Relaxed crystal structures

Ba2YAg5S6 (C2/m), relaxed in HSE06:
{"group": "C2/m", "cell": {"a": 14.01, "b": 4.175, "c": 11.262, "beta": 95.81}, "sites": [["Ag", "2a", 0, 0, 0], ["Ag", "4i", 0.016, 0, 0.2544], ["Ag", "4i", 0.3482, 0, 0.0408], ["Ba", "4i", 0.2545, 0, 0.7013], ["Y", "2d", 0, 0.5, 0.5], ["S", "4i", 0.1244, 0, 0.4533], ["S", "4i", 0.1564, 0, 0.1036], ["S", "4i", 0.4099, 0, 0.268]]}

BaAg2S2 (P-3m1), relaxed in HSE06:
{"group": "P-3m1", "cell": {"a": 4.398, "c": 7.234}, "sites": [["Ba", "1a", 0, 0, 0], ["Ag", "2d", "1/3", "2/3", 0.6248], ["S", "2d", "1/3", "2/3", 0.2548]]}

BaAg2S2 (I4/mmm), relaxed in HSE06:
{"group": "I4/mmm", "cell": {"a": 4.094, "c": 13.616}, "sites": [["Ba", "2a", 0, 0, 0], ["Ag", "4d", 0, 0.5, 0.25], ["S", "4e", 0, 0, 0.3771]]}

BaAg2SnS4 (I222), relaxed in HSE06:
{"group": "I222", "cell": {"a": 7.278, "b": 6.856, "c": 8.233}, "sites": [["Ba", "2a", 0, 0, 0], ["Sn", "2c", 0, 0, 0.5], ["Ag", "4j", 0, 0.5, 0.308], ["S", "8k", 0.1886, 0.2024, 0.3308]]}

BaAg4PbS4 (P-3m1), relaxed in HSE06:
{"group": "P-3m1", "cell": {"a": 4.345, "c": 14.256}, "sites": [["Ba", "1a", 0, 0, 0], ["Pb", "1b", 0, 0, 0.5], ["Ag", "2d", "1/3", "2/3", 0.3185], ["Ag", "2d", "1/3", "2/3", 0.8061], ["S", "2d", "1/3", "2/3", 0.1306], ["S", "2d", "1/3", "2/3", 0.6172]]}

BaAgS2 (C2/m), relaxed in HSE06:
{"group": "C2/m", "cell": {"a": 7.249, "b": 5.563, "c": 10.326, "beta": 86.62}, "sites": [["Ba", "4i", 0.7072, 0, 0.2069], ["Ag", "4h", 0, 0.2473, 0.5], ["S", "4i", 0.2686, 0, 0.3588], ["S", "4g", 0, 0.1877, 0]]}

BaAgOS (C2/m), relaxed in HSE06:
{"group": "C2/m", "cell": {"a": 6.278, "b": 5.55, "c": 9.793, "beta": 91.16}, "sites": [["Ba", "4i", 0.7159, 0, 0.1703], ["Ag", "4h", 0, 0.2497, 0.5], ["S", "4i", 0.2461, 0, 0.3296], ["O", "4g", 0, 0.133, 0]]}

Ba2Ag4PbS5 (R-3m), relaxed in HSE06:
{"group": "R-3m", "cell": {"a": 4.379, "c": 53.864}, "sites": [["Pb", "3a", 0, 0, 0], ["Ba", "6c", 0, 0, 0.1313], ["Ag", "6c", 0, 0, 0.7142], ["Ag", "6c", 0, 0, 0.4138], ["S", "6c", 0, 0, 0.3641], ["S", "6c", 0, 0, 0.7638], ["S", "3b", 0, 0, 0.5]]}

BaAg2PbS3 (R3m), relaxed in HSE06:
{"group": "R3m", "cell": {"a": 4.354, "c": 32.102}, "sites": [["Pb", "3a", 0, 0, 0], ["Ba", "3a", 0, 0, 0.2215], ["Ag", "3a", 0, 0, 0.7469], ["Ag", "3a", 0, 0, 0.4691], ["S", "3a", 0, 0, 0.386], ["S", "3a", 0, 0, 0.8312], ["S", "3a", 0, 0, 0.6142]]}

BaAg2PbS3 (R-3m), relaxed in HSE06:
{"group": "R-3m", "cell": {"a": 4.357, "c": 64.158}, "sites": [["Pb", "3a", 0, 0, 0], ["Pb", "3b", 0, 0, 0.5], ["Ba", "6c", 0, 0, 0.1107], ["Ag", "6c", 0, 0, 0.3735], ["Ag", "6c", 0, 0, 0.7345], ["S", "6c", 0, 0, 0.6927], ["S", "6c", 0, 0, 0.4152], ["S", "6c", 0, 0, 0.8067]]}

BaAg2PbS3 (P21/m), relaxed in HSE06:
{"group": "P2_1/m", "cell": {"a": 7.544, "b": 4.349, "c": 11.016, "beta": 103.37}, "sites": [["Ba", "2e", 0.6439, 0.25, 0.1705], ["Pb", "2e", 0.1373, 0.75, 0.1644], ["Ag", "2e", 0.3895, 0.25, 0.4142], ["Ag", "2e", 0.8898, 0.75, 0.4186], ["S", "2e", 0.2351, 0.25, 0.0054], ["S", "2e", 0.0318, 0.25, 0.333], ["S", "2e", 0.5248, 0.75, 0.3324]]}

BaAg2PbS3 (P2/m), relaxed in HSE06:
{"group": "P2/m", "cell": {"a": 7.522, "b": 4.348, "c": 11.029, "beta": 102.96}, "sites": [["Ba", "2m", 0.3858, 0, 0.1727], ["Pb", "2n", 0.8809, 0.5, 0.161], ["Ag", "2m", 0.1356, 0, 0.4192], ["Ag", "2n", 0.6409, 0.5, 0.4166], ["S", "1a", 0, 0, 0], ["S", "1e", 0.5, 0.5, 0], ["S", "2m", 0.7817, 0, 0.3251], ["S", "2n", 0.2704, 0.5, 0.3385]]}
